Relaxed structures from a DFT study of these cases:
- Al on Ga's site with added H near the interface of amorphous Al2O3 on amorphous InGaZnO4
- Al on Ga's site near the interface of amorphous Al2O3 on amorphous InGaZnO4

They can include metastable forms and reference structures, such as a clean host or a free molecule. Learned potentials proposed many of the starting structures, and made any amorphous part.

A periodic cell (Al53Ga19In20O158Zn20), relaxed in r2SCAN:
270
Lattice="11 0 0 0 11 0 0 0 25.6374" pbc="T T T"
O 7.57 9.49 0.212
O 0.289 9.912 0.229
Ga 8.305 3.724 0.314
In 2.57 3.923 0.555
Zn 6.954 0.267 0.697
Zn 3.577 0.516 0.723
O 5.708 7.193 0.698
O 8.979 5.316 1.03
In 9.416 9.088 1.016
Ga 5.679 5.292 1.124
In 10.971 6.115 1.145
In 3.581 7.525 1.135
O 1.391 7.723 1.143
O 5.873 3.242 1.197
O 3.829 5.396 1.336
O 9.093 2.65 1.62
O 3.181 2.163 1.732
Zn 0.005 2.853 1.722
O 3.319 9.847 1.729
O 0.421 0.925 1.762
Zn 1.437 9.644 1.868
O 0.969 4.458 2.138
O 5.839 0.297 2.352
O 8.815 10.586 2.43
O 9.614 7.509 2.466
Ga 5.713 2.124 2.588
O 6.378 5.572 2.915
Zn 8.423 5.761 2.87
Ga 10.389 0.256 3.128
O 4.289 7.697 3.168
Ga 2.897 2.026 3.543
Zn 8.846 2.842 3.527
O 0.392 9.672 3.527
O 1.032 6.625 3.659
In 4.134 9.851 3.674
O 7.114 2.064 3.843
Ga 10.7 7.88 3.896
O 4.628 2.73 3.971
Ga 1.283 4.771 4.003
O 9.353 4.567 4.148
In 7.392 10.875 4.058
O 1.434 2.879 4.156
Zn 4.992 4.721 4.174
Zn 2.838 7.036 4.261
In 6.146 7.364 4.28
O 2.969 0.438 4.49
O 10.012 1.446 4.467
O 5.981 9.436 4.518
O 3.147 5.128 4.698
O 8.063 6.968 5.01
O 2.857 8.753 5.207
Zn 1.198 9.681 5.417
O 8.814 9.952 5.366
Ga 6.012 2.433 5.52
O 6.378 4.26 5.549
O 10.841 8.106 5.705
Zn 0.383 2.756 5.771
O 0.72 4.809 5.863
In 8.467 5.06 5.931
O 7.134 1.02 6.099
O 5.187 6.714 6.055
In 9.514 0.58 6.406
Zn 3.148 0.918 6.443
O 4.506 2.274 6.616
In 8.866 8.26 6.642
In 2.683 4.6 6.782
Zn 0.416 6.55 6.769
O 0.584 10.861 6.771
In 3.957 8.129 6.887
O 4.389 10.336 7.114
O 9.986 2.51 7.151
O 1.872 2.585 7.175
Zn 5.867 5.306 7.331
O 9.553 6.322 7.388
O 2.258 6.713 7.454
O 7.179 8.791 7.75
In 6.564 10.813 7.706
O 7.675 4.396 7.786
O 4.235 4.444 8.154
O 8.639 0.372 8.39
Al 0.55 10.194 8.39
Ga 4.476 2.542 8.51
O 10.292 8.96 8.532
In 8.203 2.517 8.551
O 6.201 1.827 8.68
In 0.479 2.685 8.802
Zn 8.8 5.441 9.021
O 4.297 8.296 8.954
Ga 4.025 10.186 8.961
O 2.058 9.569 9.053
O 3.496 1.001 9.215
O 6.047 6.087 9.209
Zn 2.247 7.476 9.332
O 0.303 0.601 9.52
In 6.39 8.117 9.563
O 9.669 3.674 9.661
O 5.821 10.304 9.768
O 1.744 3.826 9.968
Ga 10.057 7.904 10.038
Ga 4.703 5.188 10.085
O 8.418 7.003 10.186
O 0.532 6.86 10.294
O 4.602 3.318 10.386
Zn 2.186 0.005 10.542
In 9.436 0.149 10.458
Zn 6.08 1.244 10.549
O 3.254 6.35 10.616
O 8.013 1.655 10.674
Ga 2.949 3 11.174
O 9.779 9.297 11.28
In 1.19 5.27 11.541
O 2.186 1.46 11.73
In 9.204 2.992 11.718
O 3.156 9.649 11.72
O 5.476 5.817 11.914
Zn 7.518 6.292 11.89
Ga 4.265 7.286 11.893
O 5.742 8.467 11.981
O 5.238 1.169 12.247
O 0.041 3.579 12.309
Zn 4.923 10.292 12.332
O 10.101 0.974 12.444
O 8.18 4.615 12.449
O 2.833 4.241 12.522
Ga 0.873 1.289 12.952
Ga 9.762 8.886 13.076
O 8.226 7.77 13.173
Ga 2.241 9.152 13.262
Zn 4.427 4.782 13.353
O 3.271 7.466 13.388
O 0.521 8.272 13.382
O 0.511 5.615 13.566
Ga 6.005 1.952 13.677
Ga 6.617 8.443 13.747
O 7.866 2.166 13.762
O 1.427 10.766 13.873
O 5.918 3.764 13.979
Al 0.055 4.001 14.105
Al 7.751 4.074 14.072
O 6.241 10.203 14.064
O 0.737 2.361 14.393
O 9.482 9.957 14.54
Al 0.621 6.971 14.589
In 9.354 1.069 14.797
O 9.411 3.841 14.877
O 7.426 5.596 15.036
O 3.063 9.254 15.059
O 4.121 5.701 15.242
O 5.7 7.626 15.221
Al 3.631 7.533 15.253
O 5.352 1.447 15.38
O 1.978 6.771 15.643
O 10.184 7.249 15.56
Al 1.888 10.457 15.596
Al 6.198 10.919 15.68
O 3.061 3.38 15.769
Al 5.793 5.73 15.826
O 0.693 4.274 15.972
Al 2.462 5.049 16.019
Al 8.63 6.494 16.027
Al 9.806 8.991 16.017
Al 1.381 2.516 16.084
O 7.847 0.302 16.231
O 2.217 0.993 16.301
O 8.174 8.252 16.342
Al 4.589 2.756 16.387
O 0.427 9.691 16.367
O 10.483 1.882 16.539
Al 9.743 3.568 16.692
O 5.706 4.129 16.757
O 5.519 9.752 16.799
Al 6.507 8.23 16.942
O 8.9 5.164 17.194
O 8.026 2.826 17.251
O 3.931 7.668 17.26
O 6.62 6.405 17.373
Al 7.236 4.354 17.627
O 2.715 10.171 17.709
Al 7.888 1.158 17.784
O 2.498 5.223 17.8
Al 4.169 9.309 17.845
O 4.28 1.945 17.913
O 1.527 2.605 18.039
Al 2.619 1.055 18.14
Al 0.968 9.6 18.08
Al 2.721 6.878 18.319
O 10.305 3.537 18.492
O 1.36 7.954 18.533
O 6.468 0.541 18.64
Al 10.867 1.805 18.64
Al 1.157 4.322 18.647
O 10.186 9.116 18.594
O 6.746 8.513 18.718
O 0.859 0.229 18.828
O 9.301 0.837 18.787
O 0.115 5.761 18.889
Al 9.449 5.064 19.222
Al 7.196 6.8 19.162
O 7.451 4.763 19.336
O 8.936 6.847 19.337
Al 10.691 7.456 19.281
Al 5.105 1.531 19.465
O 4.542 9.351 19.632
Al 9.47 10.321 19.681
Al 6.371 9.98 19.799
O 3.324 0.911 19.885
O 3.445 6.744 19.933
O 1.888 4.252 20.339
O 0.449 1.939 20.445
O 5.936 6.403 20.359
O 5.976 2.817 20.454
O 7.979 10.187 20.525
Al 0.973 0.22 20.727
Al 4.83 7.777 20.748
Al 6.143 4.637 20.805
O 5.552 0.368 20.874
O 9.771 4.711 20.944
O 2.066 9.773 20.852
Al 3.754 10.499 20.949
O 0.109 7.488 21.007
Al 2.947 5.489 21.067
O 10.441 10.399 21.105
Al 1.305 3.011 21.484
O 6.187 8.792 21.463
O 4.372 4.591 21.655
Al 6.583 1.673 21.829
Al 0.052 5.79 21.825
Al 1.662 8.185 21.781
O 3.604 8.23 22.023
O 1.82 6.287 22.163
Al 7.58 9.623 22.152
O 8.256 2.347 22.253
O 7.186 4.867 22.308
Al 8.874 4.205 22.401
O 1.012 0.489 22.545
O 2.696 2.47 22.514
O 0.44 3.984 22.643
O 3.87 10.94 22.767
Al 4.135 3.394 22.949
Al 10.614 10.255 22.89
O 6.97 0.112 23.011
O 9.056 9.082 22.998
O 5.606 2.424 23.139
O 9.766 5.946 23.082
Al 2.479 0.868 23.332
O 0.781 8.872 23.281
O 5.025 6.44 23.633
Al 6.578 5.755 23.732
Al 4.144 7.908 23.655
Al 9.27 7.464 23.77
Al 5.345 10.832 23.764
Al 8.713 1.73 23.871
O 10.005 0.536 24.195
O 9.332 3.531 24.201
O 7.576 7.165 24.215
Al 0.122 3.917 24.346
O 5.36 9.124 24.262
O 4.047 3.472 24.72
O 2.848 8.077 24.805
O 2.174 0.537 24.997
Al 5.719 2.667 25.038
Al 1.058 8.399 25.021
O 6.683 4.593 25.101
O 5.2 0.821 25.243
O 7.509 1.959 25.181
O 1.02 5.151 25.192
O 10.283 7.662 25.215
Al 6.551 8.22 25.223
O 0.605 2.571 25.379
Al 0.46 0.744 25.53

A periodic cell (Al53Ga19In20O158Zn20, charge -1, net moment 1 μB), relaxed in r2SCAN:
270
Lattice="11 0 0 0 11 0 0 0 25.6374" pbc="T T T"
O 7.58 9.488 0.201
O 0.289 9.918 0.222
Ga 8.294 3.758 0.319
In 2.564 3.944 0.503
O 5.703 7.184 0.643
Zn 6.966 0.258 0.702
Zn 3.561 0.542 0.693
In 9.416 9.093 1.046
Ga 5.686 5.297 1.078
O 8.963 5.334 1.09
In 3.573 7.517 1.08
O 1.388 7.723 1.123
O 5.839 3.223 1.167
In 10.949 6.142 1.181
O 3.832 5.39 1.294
O 9.077 2.664 1.606
O 3.341 9.81 1.59
O 0.397 0.962 1.735
O 3.076 2.199 1.651
Zn 10.981 2.886 1.651
Zn 1.463 9.644 1.846
O 0.936 4.463 2.172
O 5.81 0.29 2.338
O 8.783 10.61 2.438
O 9.639 7.542 2.516
Ga 5.788 2.12 2.576
O 6.384 5.54 2.855
Zn 8.436 5.813 2.962
Ga 10.359 0.294 3.092
O 4.284 7.693 3.084
Ga 2.827 2.019 3.451
Zn 8.856 2.87 3.52
O 0.394 9.723 3.494
In 4.251 9.876 3.501
O 1.045 6.707 3.677
O 7.157 2.091 3.816
O 4.582 2.676 3.894
Zn 4.982 4.691 3.985
Ga 1.321 4.869 3.979
Ga 10.725 7.969 3.96
In 7.368 10.921 4.13
O 2.871 0.351 4.167
O 9.371 4.55 4.251
Zn 2.864 7.11 4.275
In 6.017 7.316 4.296
O 1.606 3.006 4.36
O 6.018 9.383 4.447
O 10.101 1.46 4.487
O 3.195 5.182 4.564
O 7.922 6.877 4.975
O 2.947 8.826 5.124
Zn 1.571 10.168 5.074
Ga 5.705 2.425 5.511
O 6.169 4.231 5.53
O 8.761 10.063 5.465
Zn 0.11 2.96 5.669
O 10.633 8.112 5.75
O 6.558 0.881 5.931
O 0.849 4.928 5.915
In 8.287 4.98 5.966
O 5.039 6.829 6.132
In 2.783 4.064 6.404
In 9.78 0.527 6.497
O 4.132 2.346 6.595
In 8.645 8.231 6.562
Zn 0.283 6.563 6.76
O 0.809 10.675 6.79
In 3.853 8.3 6.945
O 9.713 2.629 7.028
Zn 2.733 0.932 7.1
O 1.484 2.517 7.174
O 4.129 10.405 7.317
Zn 5.649 5.399 7.37
O 9.391 6.314 7.392
O 1.687 7.773 7.631
In 6.34 10.825 7.673
O 7.418 4.434 7.797
O 7.033 8.818 7.795
Al 0.826 9.323 7.97
O 8.424 0.411 8.143
O 3.996 4.523 8.054
In 8.079 2.556 8.512
O 6.064 1.876 8.642
Ga 4.402 2.719 8.559
O 10.2 9.067 8.65
In 0.236 3.064 8.795
Zn 8.522 5.527 9.026
O 3.312 1.187 9.127
O 4.167 8.329 9.06
Ga 3.848 10.229 9.227
O 5.935 6.121 9.266
O 1.923 9.805 9.315
O 10.909 1.162 9.604
O 9.428 3.824 9.647
Zn 2.246 7.588 9.574
In 6.303 8.158 9.655
O 5.663 10.396 9.835
O 1.701 3.889 10.011
In 9.337 10.915 9.992
Zn 1.621 0.548 10.109
Ga 10 7.906 10.134
O 8.327 7.075 10.236
Ga 4.696 5.282 10.318
O 4.551 3.414 10.391
O 0.499 6.92 10.397
Zn 6.097 1.281 10.556
O 8.048 1.512 10.589
O 3.204 6.397 10.761
Ga 2.89 2.995 11.191
O 9.768 9.364 11.316
In 1.221 5.319 11.6
O 2.188 1.39 11.711
In 9.204 2.849 11.694
O 3.381 9.351 11.815
O 5.443 5.922 12.008
Zn 7.539 6.268 11.957
Ga 4.226 7.502 11.963
O 5.895 8.482 11.971
O 5.212 1.221 12.246
O 10.965 3.676 12.252
Zn 5.018 10.321 12.346
O 8.129 4.523 12.4
O 2.845 4.22 12.54
O 10.118 1.077 12.776
Ga 0.941 1.268 13.042
Ga 9.8 8.926 13.106
O 8.309 7.732 13.23
Ga 2.296 9.117 13.314
Zn 4.366 4.893 13.413
O 0.557 8.271 13.427
O 3.27 7.352 13.506
Ga 5.927 2.03 13.692
O 0.617 5.598 13.66
O 7.778 2.175 13.79
Ga 6.694 8.432 13.761
O 1.533 10.749 13.91
O 5.874 3.838 14.026
Al 0.062 3.984 14.031
Al 7.76 4.046 14.055
O 6.265 10.188 14.064
O 1 2.519 14.347
O 9.496 9.925 14.6
Al 0.668 6.979 14.652
In 9.313 1.06 14.782
O 9.455 3.806 14.843
O 7.479 5.567 15.042
O 3.126 9.234 15.106
O 5.747 7.601 15.224
O 4.135 5.694 15.344
Al 3.662 7.508 15.319
O 5.322 1.442 15.385
O 10.225 7.231 15.616
Al 1.954 10.438 15.643
Al 6.197 10.924 15.665
O 3.082 3.399 15.844
Al 5.837 5.678 15.819
O 1.991 6.78 15.756
Al 8.66 6.483 16.041
Al 1.418 2.52 16.092
O 0.681 4.263 16.143
Al 2.468 5.05 16.09
Al 9.842 8.97 16.064
O 7.837 0.299 16.227
O 2.255 0.993 16.318
Al 4.606 2.754 16.418
O 8.2 8.234 16.366
O 0.48 9.665 16.378
O 10.544 1.868 16.481
Al 9.841 3.576 16.665
O 5.752 4.094 16.781
O 5.543 9.748 16.795
Al 6.521 8.21 16.928
O 8.083 2.803 17.238
O 8.937 5.142 17.196
O 3.977 7.665 17.297
O 6.652 6.383 17.369
Al 7.291 4.318 17.62
O 2.742 10.162 17.715
Al 7.905 1.148 17.775
Al 4.204 9.311 17.849
O 4.302 1.931 17.937
O 2.546 5.213 17.865
O 1.55 2.575 18.075
Al 0.997 9.584 18.089
Al 2.642 1.05 18.154
Al 2.747 6.88 18.334
O 10.321 3.509 18.505
O 6.492 0.531 18.649
Al 10.89 1.789 18.642
Al 1.156 4.31 18.615
O 1.382 7.947 18.565
O 10.194 9.094 18.566
O 6.753 8.498 18.712
O 0.873 0.206 18.837
O 9.326 0.812 18.763
O 0.119 5.75 18.877
Al 7.209 6.784 19.143
Al 9.464 5.044 19.213
O 7.475 4.735 19.332
O 8.946 6.832 19.337
Al 10.7 7.437 19.274
Al 5.124 1.509 19.477
O 4.561 9.344 19.636
Al 9.484 10.301 19.662
Al 6.389 9.965 19.792
O 3.341 0.887 19.899
O 3.465 6.747 19.951
O 1.869 4.254 20.338
O 5.954 6.385 20.344
O 0.445 1.918 20.455
O 5.997 2.798 20.455
O 7.997 10.173 20.516
Al 0.978 0.204 20.725
Al 4.852 7.762 20.746
Al 6.16 4.62 20.783
O 2.067 9.758 20.847
O 5.573 0.348 20.881
O 9.78 4.705 20.944
O 0.114 7.474 21.002
Al 3.76 10.466 20.955
Al 2.952 5.474 21.053
O 10.448 10.374 21.092
Al 1.299 3.008 21.473
O 6.211 8.77 21.46
O 4.379 4.567 21.623
Al 6.601 1.655 21.825
Al 0.065 5.782 21.817
Al 1.668 8.175 21.774
O 3.622 8.259 22.007
Al 7.593 9.615 22.144
O 1.837 6.285 22.158
O 8.267 2.339 22.25
O 7.192 4.857 22.297
Al 8.875 4.197 22.391
O 1.01 0.469 22.54
O 2.696 2.461 22.491
O 0.449 3.986 22.643
O 3.872 10.937 22.764
Al 4.144 3.374 22.916
Al 10.613 10.245 22.88
O 6.983 0.1 23.008
O 9.064 9.079 22.993
O 5.613 2.404 23.125
O 9.786 5.944 23.085
Al 2.478 0.864 23.313
O 0.771 8.858 23.272
O 5.026 6.433 23.576
Al 4.149 7.904 23.634
Al 6.58 5.757 23.708
Al 9.28 7.463 23.766
Al 5.351 10.826 23.754
Al 8.713 1.734 23.876
O 10.002 0.537 24.184
O 9.316 3.548 24.198
O 7.579 7.165 24.188
O 5.363 9.118 24.247
Al 0.1 3.944 24.337
O 4.053 3.475 24.682
O 2.831 8.044 24.759
O 2.159 0.552 24.973
Al 5.712 2.645 25.022
Al 1.047 8.393 25.012
O 6.691 4.604 25.088
O 5.199 0.814 25.229
O 7.505 1.956 25.177
O 0.991 5.162 25.214
O 10.27 7.666 25.224
Al 6.564 8.224 25.204
O 0.582 2.583 25.344
Al 0.45 0.75 25.509

A periodic cell (Al53Ga19In20O158Zn20), relaxed in r2SCAN:
270
Lattice="11 0 0 0 11 0 0 0 25.6374" pbc="T T T"
O 7.583 9.478 0.237
Ga 8.288 3.729 0.327
O 0.279 9.912 0.252
In 2.569 3.938 0.512
Zn 6.91 0.238 0.672
Zn 3.556 0.528 0.684
O 5.71 7.179 0.657
Ga 5.695 5.294 1.089
O 8.974 5.305 1.087
In 3.583 7.509 1.086
O 1.393 7.71 1.128
In 9.416 9.084 1.082
O 5.861 3.214 1.186
In 10.953 6.129 1.161
O 3.84 5.381 1.32
O 3.084 2.188 1.646
O 9.062 2.641 1.633
O 3.354 9.795 1.593
Zn 10.966 2.876 1.657
O 0.397 0.956 1.764
Zn 1.479 9.632 1.847
O 0.926 4.45 2.179
O 5.801 0.273 2.325
O 9.663 7.506 2.529
Ga 5.815 2.091 2.582
O 8.826 10.546 2.552
O 6.407 5.543 2.872
Zn 8.456 5.772 2.95
Ga 10.401 0.28 3.147
O 4.338 7.693 3.091
Ga 2.861 1.999 3.445
Zn 8.866 2.824 3.548
O 0.433 9.697 3.507
In 4.31 9.875 3.483
O 1.1 6.692 3.688
O 7.163 2.039 3.849
O 4.612 2.659 3.899
Zn 5.011 4.676 3.99
Ga 1.349 4.851 3.971
Ga 10.766 7.937 3.956
O 2.916 0.334 4.167
In 7.454 10.907 4.236
O 9.347 4.522 4.259
Zn 2.917 7.097 4.279
In 6.069 7.326 4.308
O 1.642 2.983 4.358
O 6.067 9.396 4.464
O 10.106 1.425 4.552
O 3.22 5.161 4.562
O 7.952 6.898 5.03
O 3.009 8.815 5.128
Zn 1.621 10.137 5.056
Ga 5.74 2.392 5.517
O 6.188 4.205 5.538
O 8.801 10.079 5.639
Zn 0.116 2.886 5.651
O 10.681 8.076 5.742
O 0.847 4.873 5.894
O 6.654 0.903 6.024
In 8.286 4.987 5.968
O 5.07 6.8 6.121
In 2.787 4.005 6.361
O 4.144 2.299 6.572
In 9.837 0.481 6.723
Zn 0.324 6.519 6.736
In 8.736 8.218 6.662
O 0.883 10.639 6.783
In 3.915 8.281 6.945
Zn 2.757 0.877 7.077
O 9.73 2.592 7.076
O 1.496 2.476 7.161
O 4.192 10.373 7.329
Zn 5.646 5.363 7.366
O 9.436 6.249 7.387
O 1.765 7.705 7.592
In 6.41 10.809 7.745
O 7.429 4.423 7.802
O 7.037 8.783 7.811
Al 0.867 9.24 7.908
O 3.981 4.488 8.02
O 8.454 0.388 8.37
In 8.065 2.55 8.531
Ga 4.38 2.693 8.53
O 10.227 8.901 8.472
O 6.048 1.878 8.644
In 0.244 3.053 8.772
Zn 8.533 5.524 9.021
O 3.316 1.148 9.099
O 4.193 8.298 9.07
Ga 3.866 10.191 9.228
O 5.92 6.087 9.263
O 1.931 9.742 9.283
O 10.929 1.086 9.433
O 9.453 3.838 9.645
Zn 2.239 7.557 9.557
In 6.306 8.127 9.657
O 5.663 10.395 9.878
Zn 1.627 0.51 10.03
O 1.671 3.9 10.004
Ga 9.987 7.93 10.048
O 8.315 7.083 10.206
Ga 4.676 5.261 10.315
In 9.359 0.177 10.391
O 4.514 3.392 10.377
O 0.471 6.924 10.378
Zn 6.003 1.352 10.558
O 7.938 1.703 10.654
O 3.179 6.372 10.753
Ga 2.851 2.998 11.184
O 9.746 9.352 11.264
O 2.144 1.378 11.64
In 1.19 5.328 11.598
In 9.159 3.021 11.694
O 3.383 9.339 11.782
O 5.41 5.904 12
Zn 7.493 6.343 11.952
Ga 4.209 7.486 11.951
O 5.896 8.448 11.966
O 5.17 1.214 12.259
O 10.976 3.643 12.281
Zn 5.026 10.307 12.304
O 8.108 4.63 12.437
O 10.067 1 12.499
O 2.805 4.2 12.553
Ga 0.876 1.242 12.941
Ga 9.794 8.918 13.068
O 8.292 7.765 13.222
Ga 2.282 9.115 13.277
Zn 4.343 4.869 13.413
O 0.537 8.27 13.392
O 3.243 7.355 13.486
O 0.55 5.611 13.625
Ga 5.931 2.015 13.684
O 7.794 2.19 13.743
Ga 6.676 8.445 13.779
O 1.489 10.744 13.846
O 5.866 3.821 14.007
Al 0.051 3.988 14.081
Al 7.725 4.08 14.067
O 6.251 10.201 14.053
O 0.827 2.393 14.334
O 9.499 9.971 14.541
Al 0.633 6.984 14.628
In 9.307 1.089 14.75
O 9.407 3.807 14.844
O 7.441 5.594 15.045
O 3.081 9.241 15.078
O 5.715 7.616 15.222
O 4.111 5.696 15.323
Al 3.624 7.515 15.305
O 5.324 1.454 15.38
O 10.19 7.256 15.588
Al 1.904 10.448 15.59
O 1.959 6.773 15.723
Al 6.182 10.929 15.665
O 3.05 3.384 15.788
Al 5.804 5.711 15.832
O 0.663 4.251 16.003
Al 8.632 6.504 16.04
Al 9.81 9.001 16.019
Al 1.378 2.5 16.062
Al 2.441 5.042 16.054
O 7.831 0.311 16.208
O 2.225 0.985 16.292
O 8.17 8.268 16.332
Al 4.581 2.765 16.398
O 0.444 9.684 16.356
O 10.495 1.87 16.487
Al 9.777 3.568 16.666
O 5.719 4.117 16.774
O 5.516 9.756 16.79
Al 6.504 8.231 16.933
O 8.047 2.817 17.235
O 8.915 5.155 17.186
O 3.942 7.666 17.278
O 6.639 6.404 17.368
Al 7.258 4.337 17.622
O 2.718 10.169 17.712
Al 7.888 1.154 17.765
O 2.499 5.205 17.83
Al 4.174 9.312 17.844
O 4.276 1.943 17.917
O 1.522 2.586 18.038
Al 2.618 1.051 18.135
Al 0.972 9.592 18.07
Al 2.717 6.872 18.32
O 10.306 3.523 18.487
O 1.361 7.951 18.541
O 6.47 0.54 18.635
Al 10.867 1.794 18.634
Al 1.149 4.304 18.65
O 10.183 9.106 18.57
O 6.743 8.513 18.71
O 0.854 0.216 18.825
O 9.303 0.824 18.763
O 0.114 5.752 18.893
Al 9.449 5.055 19.214
Al 7.197 6.798 19.15
O 7.46 4.751 19.33
O 8.937 6.842 19.327
Al 10.69 7.449 19.273
Al 5.104 1.525 19.462
O 4.542 9.348 19.63
Al 9.468 10.311 19.662
Al 6.37 9.978 19.789
O 3.322 0.902 19.884
O 3.445 6.739 19.933
O 1.876 4.241 20.345
O 5.939 6.396 20.347
O 0.439 1.929 20.44
O 5.982 2.81 20.448
O 7.979 10.182 20.513
Al 0.964 0.21 20.716
Al 4.831 7.769 20.739
Al 6.147 4.631 20.791
O 2.058 9.765 20.85
O 5.553 0.362 20.871
O 9.765 4.713 20.943
Al 3.746 10.486 20.941
O 0.103 7.485 21.002
Al 2.943 5.479 21.058
O 10.433 10.386 21.091
Al 1.292 2.999 21.483
O 6.188 8.783 21.459
O 4.372 4.579 21.636
Al 6.589 1.665 21.818
Al 0.048 5.789 21.815
Al 1.657 8.18 21.777
O 3.604 8.235 22.011
Al 7.581 9.616 22.139
O 1.817 6.28 22.157
O 8.26 2.341 22.25
O 7.186 4.86 22.302
Al 8.87 4.195 22.395
O 0.996 0.485 22.532
O 2.689 2.464 22.507
O 0.426 3.974 22.642
O 3.859 10.932 22.757
Al 4.138 3.381 22.925
Al 10.603 10.251 22.878
O 6.973 0.104 23.003
O 9.052 9.079 22.993
O 5.607 2.412 23.126
O 9.78 5.945 23.092
Al 2.465 0.86 23.315
O 0.764 8.867 23.28
O 5.024 6.431 23.606
Al 4.146 7.902 23.638
Al 6.579 5.755 23.719
Al 5.34 10.823 23.739
Al 9.276 7.466 23.772
Al 8.703 1.724 23.873
O 9.996 0.529 24.193
O 9.308 3.538 24.209
O 7.579 7.162 24.202
Al 0.096 3.926 24.34
O 5.365 9.119 24.254
O 4.055 3.477 24.695
O 2.831 8.049 24.768
O 2.144 0.534 24.976
Al 5.712 2.65 25.024
Al 1.045 8.396 25.018
O 6.687 4.596 25.1
O 5.188 0.812 25.218
O 7.499 1.946 25.181
O 0.999 5.141 25.213
O 10.266 7.667 25.235
Al 6.564 8.222 25.212
O 0.57 2.57 25.362
Al 0.439 0.74 25.524
